Relaxed structures: Fm-3m CoSi2(111) on Pm-3m LaMg(111)

9 cells of CoSi2(111) on 4 of LaMg(111), with [01-1] along [10-1]; the film is strained by −0.4% and −0.4% in the plane and +0.4% along its normal. The learned potential PET-MAD placed the film on the substrate, for up to three pairs of terminations. DFT then relaxed up to 6 Å on each side of the interface, with the rest of the substrate held and the rest of the film rigid, and the same atoms of each slab alone.

The interface (36 Co, 24 La, 24 Mg and 72 Si atoms), relaxed in r2SCAN+rVV10:
156
Lattice="11.2103 0 0 -5.6052 9.7084 0 0 0 38.4" pbc="T T F"
Mg 0.003 3.224 7.094
Mg 5.608 3.224 7.094
Mg -2.8 8.079 7.094
Mg 2.806 8.079 7.094
La 2.803 1.605 8.014
La 8.408 1.605 8.014
La 0.001 6.459 8.014
La 5.606 6.459 8.014
Mg 2.802 4.842 8.904
Mg 8.408 4.842 8.904
Mg 0 9.697 8.904
Mg 5.605 9.697 8.904
La -0.004 3.232 10.242
La 5.601 3.232 10.242
La -2.806 8.086 10.242
La 2.799 8.086 10.242
Mg 2.803 1.615 11.376
Mg 8.408 1.615 11.376
Mg 0 6.469 11.376
Mg 5.605 6.469 11.376
La 0 0 12.478
La 5.605 0 12.478
La -2.803 4.854 12.478
La 2.803 4.854 12.478
Mg 0 3.236 13.622
Mg 5.605 3.236 13.622
Mg -2.803 8.09 13.622
Mg 2.803 8.09 13.622
La -0.057 6.48 14.73
La 8.36 1.586 14.902
La 5.778 6.528 14.935
La 2.873 1.516 15.113
Mg 11.103 0.101 15.831
Mg -2.693 4.699 15.832
Mg 0.089 9.572 15.886
Mg 2.836 5.72 16.056
Mg -2.658 7.835 16.387
La 0.492 3.419 16.645
La 5.118 3.322 16.733
La 2.669 8.932 18.826
La -1.274 2.402 18.942
La 0.83 5.729 18.869
La -3.106 5.578 18.961
La -4.796 9.003 18.974
La -1.112 9.176 18.987
Mg 2.601 2.473 19.174
Mg 4.484 5.795 19.155
Mg 6.531 2.368 19.441
Si -1.125 6.799 20.825
Si 10.101 0.302 20.948
Si 0.762 3.534 20.898
Si 4.519 3.56 20.918
Si 2.654 6.778 20.915
Si 6.419 0.29 20.986
Si 2.626 0.367 20.98
Si 8.247 3.547 21.042
Si 6.346 6.785 20.954
Co 4.532 1.421 21.53
Co -1.087 4.64 21.509
Co 2.648 4.608 21.485
Co 0.769 7.84 21.49
Co -2.976 7.882 21.515
Co 4.492 7.857 21.531
Co 0.752 1.409 21.558
Co 8.252 1.388 21.573
Co 6.359 4.624 21.56
Si -2.953 5.738 22.336
Si 0.77 5.703 22.327
Si -4.845 8.945 22.346
Si -1.098 8.929 22.326
Si -1.088 2.482 22.365
Si 2.638 2.476 22.366
Si 6.379 2.47 22.4
Si 4.494 5.708 22.367
Si 2.637 8.927 22.354
Si -1.09 4.631 23.831
Si 2.648 4.624 23.829
Si -2.966 7.874 23.832
Si 0.778 7.86 23.822
Si 0.771 1.393 23.862
Si 4.517 1.395 23.851
Si 8.256 1.388 23.877
Si 6.379 4.63 23.865
Si 4.512 7.866 23.852
Co -1.088 2.477 24.624
Co 2.648 2.467 24.621
Co 6.388 2.469 24.639
Co -2.955 5.712 24.602
Co 0.785 5.704 24.601
Co 4.511 5.709 24.622
Co -4.829 8.943 24.609
Co -1.085 8.94 24.595
Co 2.645 8.934 24.615
Si 2.651 0.305 25.386
Si 6.384 0.305 25.39
Si 10.121 0.31 25.391
Si 0.784 3.552 25.387
Si 4.514 3.551 25.396
Si 8.257 3.557 25.392
Si -1.084 6.785 25.381
Si 2.645 6.782 25.391
Si 6.386 6.786 25.391
Si -1.09 2.472 26.913
Si 2.647 2.472 26.913
Si 6.384 2.472 26.913
Si -2.958 5.708 26.913
Si 0.778 5.708 26.913
Si 4.515 5.708 26.913
Si -4.827 8.944 26.913
Si -1.09 8.944 26.913
Si 2.647 8.944 26.913
Co 2.646 0.312 27.691
Co 6.383 0.312 27.691
Co 10.119 0.312 27.691
Co 0.778 3.548 27.691
Co 4.514 3.548 27.691
Co 8.251 3.548 27.691
Co -1.091 6.784 27.691
Co 2.646 6.784 27.691
Co 6.383 6.784 27.691
Si 0.778 1.394 28.473
Si 4.515 1.394 28.473
Si 8.252 1.394 28.473
Si -1.09 4.63 28.473
Si 2.647 4.63 28.473
Si 6.383 4.63 28.473
Si -2.958 7.867 28.473
Si 0.778 7.867 28.473
Si 4.515 7.867 28.473
Si 2.648 0.314 29.987
Si 6.384 0.314 29.987
Si 10.121 0.314 29.987
Si 0.779 3.55 29.987
Si 4.516 3.55 29.987
Si 8.253 3.55 29.987
Si -1.089 6.786 29.987
Si 2.648 6.786 29.987
Si 6.384 6.786 29.987
Co 0.78 1.392 30.776
Co 4.517 1.392 30.776
Co 8.254 1.392 30.776
Co -1.088 4.628 30.776
Co 2.649 4.628 30.776
Co 6.385 4.628 30.776
Co -2.956 7.864 30.776
Co 0.78 7.864 30.776
Co 4.517 7.864 30.776
Si -1.091 2.471 31.399
Si 2.646 2.471 31.399
Si 6.382 2.471 31.399
Si -2.959 5.707 31.399
Si 0.777 5.707 31.399
Si 4.514 5.707 31.399
Si -4.828 8.943 31.399
Si -1.091 8.943 31.399
Si 2.646 8.943 31.399

The strained slab of Fm-3m CoSi2(111) alone (36 Co and 72 Si atoms), relaxed in r2SCAN+rVV10:
108
Lattice="11.2103 0 0 -5.6052 9.7084 0 0 0 24" pbc="T T F"
Si 2.666 0.315 6.752
Si 6.403 0.315 6.752
Si 10.14 0.315 6.752
Si 0.798 3.551 6.752
Si 4.535 3.551 6.752
Si 8.272 3.551 6.752
Si -1.07 6.787 6.752
Si 2.666 6.787 6.752
Si 6.403 6.787 6.752
Co 0.803 1.391 7.412
Co 4.54 1.391 7.412
Co 8.276 1.391 7.412
Co -1.066 4.627 7.412
Co 2.671 4.627 7.412
Co 6.408 4.627 7.412
Co -2.934 7.863 7.412
Co 0.803 7.863 7.412
Co 4.54 7.863 7.412
Si -1.063 2.468 8.173
Si 2.674 2.468 8.173
Si 6.411 2.468 8.173
Si -2.931 5.704 8.173
Si 0.806 5.704 8.173
Si 4.543 5.704 8.173
Si -4.799 8.94 8.173
Si -1.062 8.94 8.173
Si 2.674 8.94 8.173
Si 0.809 1.387 9.698
Si 4.546 1.387 9.698
Si 8.283 1.387 9.698
Si -1.059 4.623 9.698
Si 2.678 4.623 9.698
Si 6.414 4.623 9.698
Si -2.928 7.859 9.698
Si 0.809 7.859 9.698
Si 4.546 7.859 9.698
Co -1.054 2.463 10.474
Co 2.683 2.463 10.474
Co 6.42 2.463 10.474
Co -2.922 5.699 10.474
Co 0.815 5.699 10.474
Co 4.551 5.699 10.474
Co -4.79 8.935 10.474
Co -1.054 8.935 10.474
Co 2.683 8.935 10.474
Si 2.687 0.303 11.222
Si 6.424 0.303 11.222
Si 10.161 0.303 11.222
Si 0.819 3.539 11.222
Si 4.555 3.539 11.222
Si 8.292 3.539 11.222
Si -1.05 6.776 11.222
Si 2.687 6.776 11.222
Si 6.424 6.776 11.222
Si -1.081 2.479 12.758
Si 2.656 2.479 12.758
Si 6.392 2.479 12.758
Si -2.95 5.715 12.758
Si 0.787 5.715 12.758
Si 4.524 5.715 12.758
Si -4.818 8.951 12.758
Si -1.081 8.951 12.758
Si 2.656 8.951 12.758
Co 2.655 0.319 13.536
Co 6.391 0.319 13.536
Co 10.128 0.319 13.536
Co 0.786 3.555 13.536
Co 4.523 3.555 13.536
Co 8.26 3.555 13.536
Co -1.082 6.791 13.536
Co 2.655 6.791 13.536
Co 6.391 6.791 13.536
Si 0.787 1.401 14.318
Si 4.524 1.401 14.318
Si 8.261 1.401 14.318
Si -1.081 4.637 14.318
Si 2.655 4.637 14.318
Si 6.392 4.637 14.318
Si -2.95 7.873 14.318
Si 0.787 7.873 14.318
Si 4.524 7.873 14.318
Si 2.656 0.321 15.832
Si 6.393 0.321 15.832
Si 10.13 0.321 15.832
Si 0.788 3.557 15.832
Si 4.525 3.557 15.832
Si 8.261 3.557 15.832
Si -1.08 6.793 15.832
Si 2.656 6.793 15.832
Si 6.393 6.793 15.832
Co 0.789 1.398 16.621
Co 4.526 1.398 16.621
Co 8.263 1.398 16.621
Co -1.079 4.635 16.621
Co 2.658 4.635 16.621
Co 6.394 4.635 16.621
Co -2.948 7.871 16.621
Co 0.789 7.871 16.621
Co 4.526 7.871 16.621
Si -1.082 2.478 17.244
Si 2.654 2.478 17.244
Si 6.391 2.478 17.244
Si -2.951 5.714 17.244
Si 0.786 5.714 17.244
Si 4.523 5.714 17.244
Si -4.819 8.95 17.244
Si -1.082 8.95 17.244
Si 2.654 8.95 17.244

The interface (36 Co, 24 La, 24 Mg and 72 Si atoms), relaxed in r2SCAN+rVV10:
156
Lattice="11.2103 0 0 -5.6052 9.7084 0 0 0 38.4" pbc="T T F"
La 2.801 4.837 7.039
La 8.406 4.837 7.039
La -0.001 9.691 7.039
La 5.604 9.691 7.039
Mg -0.002 3.224 8.147
Mg 5.604 3.224 8.147
Mg -2.804 8.078 8.147
Mg 2.801 8.078 8.147
La 2.801 1.611 9.141
La 8.407 1.611 9.141
La -0.001 6.465 9.141
La 5.604 6.465 9.141
Mg 2.802 4.85 10.295
Mg 8.407 4.85 10.295
Mg 0 9.704 10.295
Mg 5.605 9.704 10.295
La -0.002 3.235 11.51
La 5.603 3.235 11.51
La -2.805 8.089 11.51
La 2.801 8.089 11.51
Mg 2.803 1.618 12.606
Mg 8.408 1.618 12.606
Mg 0 6.472 12.606
Mg 5.605 6.472 12.606
La 0 0 13.75
La 5.605 0 13.75
La -2.803 4.854 13.75
La 2.803 4.854 13.75
Mg -2.795 8.085 14.515
Mg 0.102 3.272 15.092
Mg 5.531 3.271 15.093
Mg 2.804 7.985 15.117
La 8.438 1.622 15.931
La 2.815 1.416 16.002
La -0.178 6.532 16.019
La 5.78 6.549 16.004
Mg 2.816 4.829 16.737
La -2.766 8.037 17.622
Mg 5.817 0.074 17.73
Mg 11.042 0.071 17.774
Mg 8.419 4.603 17.769
La 0.644 3.561 18.885
La 4.992 3.558 18.885
La 2.816 7.326 18.887
Mg 8.421 1.576 19.172
Mg 2.819 0.798 19.421
Mg -0.647 6.814 19.427
Mg 6.294 6.821 19.422
Si -2.782 5.814 20.814
Si -4.717 9.162 20.83
Si -0.849 9.16 20.814
Si -1.004 2.602 21.047
Si 6.642 2.603 21.049
Si 2.817 2.719 20.991
Si 1.009 5.857 20.999
Si 4.629 5.859 20.991
Si 2.82 9.227 21.048
Co -2.784 8.046 21.325
Co 0.959 1.569 21.558
Co 4.683 1.568 21.553
Co -0.917 4.817 21.561
Co 2.821 4.81 21.586
Co 6.559 4.817 21.552
Co 0.945 8.044 21.563
Co 4.697 8.043 21.559
Co 8.422 1.576 21.811
Si 2.82 0.472 22.366
Si 6.521 0.474 22.423
Si 10.329 0.475 22.42
Si 0.938 3.723 22.392
Si 4.701 3.724 22.39
Si 8.425 3.773 22.422
Si -0.938 6.98 22.367
Si 2.82 6.984 22.392
Si 6.577 6.978 22.366
Si -2.791 8.049 23.795
Si 0.948 1.571 23.885
Si 4.678 1.572 23.881
Si -0.925 4.819 23.887
Si 2.813 4.813 23.897
Si 6.553 4.819 23.881
Si 0.938 8.048 23.888
Si 4.688 8.05 23.886
Si 8.415 1.579 24.028
Co 2.81 0.479 24.634
Co -0.945 6.983 24.636
Co 6.565 6.983 24.634
Co 6.523 0.488 24.689
Co 10.302 0.49 24.688
Co 0.942 3.735 24.652
Co 4.681 3.735 24.652
Co 8.415 3.763 24.688
Co 2.812 6.973 24.652
Si 2.809 2.644 25.422
Si -0.919 2.665 25.438
Si 6.539 2.662 25.438
Si -2.795 5.913 25.437
Si 0.933 5.899 25.425
Si 4.69 5.901 25.422
Si -4.65 9.122 25.437
Si -0.944 9.12 25.436
Si 2.808 9.12 25.438
Si 2.814 0.498 26.957
Si 6.55 0.498 26.957
Si 10.287 0.498 26.957
Si 0.945 3.734 26.957
Si 4.682 3.734 26.957
Si 8.419 3.734 26.957
Si -0.923 6.97 26.957
Si 2.814 6.97 26.957
Si 6.55 6.97 26.957
Co -0.926 2.655 27.735
Co 2.811 2.655 27.735
Co 6.547 2.655 27.735
Co -2.794 5.891 27.735
Co 0.942 5.891 27.735
Co 4.679 5.891 27.735
Co -4.663 9.127 27.735
Co -0.926 9.127 27.735
Co 2.811 9.127 27.735
Si 0.946 1.577 28.517
Si 4.683 1.577 28.517
Si 8.419 1.577 28.517
Si -0.923 4.813 28.517
Si 2.814 4.813 28.517
Si 6.551 4.813 28.517
Si -2.791 8.049 28.517
Si 0.946 8.049 28.517
Si 4.683 8.049 28.517
Si -0.923 2.654 30.031
Si 2.813 2.654 30.031
Si 6.55 2.654 30.031
Si -2.792 5.89 30.031
Si 0.945 5.89 30.031
Si 4.682 5.89 30.031
Si -4.66 9.127 30.031
Si -0.923 9.127 30.031
Si 2.813 9.127 30.031
Co 0.945 1.574 30.82
Co 4.681 1.574 30.82
Co 8.418 1.574 30.82
Co -0.924 4.81 30.82
Co 2.813 4.81 30.82
Co 6.55 4.81 30.82
Co -2.792 8.046 30.82
Co 0.945 8.046 30.82
Co 4.681 8.046 30.82
Si 2.812 0.498 31.443
Si 6.549 0.498 31.443
Si 10.285 0.498 31.443
Si 0.943 3.734 31.443
Si 4.68 3.734 31.443
Si 8.417 3.734 31.443
Si -0.925 6.97 31.443
Si 2.812 6.97 31.443
Si 6.549 6.97 31.443
